Relaxed crystal structures

Sn2WO5 (P21/c), relaxed in r2SCAN:
{"group": "P2_1/c", "cell": {"a": 8.001, "b": 13.998, "c": 10.669, "beta": 113.69}, "sites": [["Sn", "4e", 0.0589, 0.154, 0.115], ["Sn", "4e", 0.1952, 0.1021, 0.8015], ["Sn", "4e", 0.262, 0.6523, 0.0393], ["Sn", "4e", 0.405, 0.6066, 0.7279], ["W", "4e", 0.2266, 0.1702, 0.4677], ["W", "4e", 0.4353, 0.6726, 0.3942], ["O", "4e", 0.0202, 0.2155, 0.495], ["O", "4e", 0.1539, 0.0635, 0.3823], ["O", "4e", 0.1709, 0.2391, 0.2977], ["O", "4e", 0.227, 0.7174, 0.4188], ["O", "4e", 0.3108, 0.1175, 0.6549], ["O", "4e", 0.3129, 0.1815, 0.0663], ["O", "4e", 0.3606, 0.5645, 0.3076], ["O", "4e", 0.3735, 0.7406, 0.2209], ["O", "4e", 0.4798, 0.1215, 0.9208], ["O", "4e", 0.4824, 0.1804, 0.5157]]}

W3TeO12 (P1), relaxed in r2SCAN:
{"group": "P1", "cell": {"a": 5.147, "b": 5.312, "c": 7.391, "alpha": 87.63, "beta": 89.99, "gamma": 89.99}, "sites": [["W", "1a", 0, 0, 0], ["W", "1a", 0.0048, 0.0465, 0.4999], ["W", "1a", 0.4928, 0.5005, 0.0239], ["Te", "1a", 0.4984, 0.5456, 0.5237], ["O", "1a", 0.0888, 0.0458, 0.2665], ["O", "1a", 0.2, 0.3328, 0.9785], ["O", "1a", 0.207, 0.7552, 0.5687], ["O", "1a", 0.2891, 0.2526, 0.5677], ["O", "1a", 0.2993, 0.8332, 0.9754], ["O", "1a", 0.4083, 0.5448, 0.2713], ["O", "1a", 0.5927, 0.5396, 0.7735], ["O", "1a", 0.7047, 0.2388, 0.066], ["O", "1a", 0.7095, 0.8349, 0.4736], ["O", "1a", 0.7893, 0.3345, 0.4745], ["O", "1a", 0.7969, 0.7386, 0.0647], ["O", "1a", 0.9082, 0.0383, 0.768]]}

Sc2W3O12 (Pbcn), relaxed in r2SCAN:
{"group": "Pbcn", "cell": {"a": 13.365, "b": 9.621, "c": 9.718}, "sites": [["Sc", "8d", 0.119, 0.2493, 0.0342], ["W", "4c", 0, 0.9755, 0.25], ["W", "8d", 0.1444, 0.3959, 0.3809], ["O", "8d", 0.0275, 0.3216, 0.4247], ["O", "8d", 0.0604, 0.1301, 0.8742], ["O", "8d", 0.0904, 0.0828, 0.1689], ["O", "8d", 0.1397, 0.4219, 0.9081], ["O", "8d", 0.1692, 0.3634, 0.2044], ["O", "8d", 0.2392, 0.3212, 0.4853]]}

Lu2W3O12 (Pbcn), relaxed in r2SCAN:
{"group": "Pbcn", "cell": {"a": 13.83, "b": 9.911, "c": 10.014}, "sites": [["Lu", "8d", 0.1182, 0.2493, 0.0329], ["W", "4c", 0, 0.9742, 0.25], ["W", "8d", 0.1435, 0.3928, 0.3839], ["O", "8d", 0.0312, 0.3205, 0.4297], ["O", "8d", 0.0615, 0.1287, 0.8673], ["O", "8d", 0.0852, 0.0782, 0.1666], ["O", "8d", 0.1395, 0.4304, 0.9111], ["O", "8d", 0.1648, 0.3608, 0.2119], ["O", "8d", 0.237, 0.3203, 0.482]]}
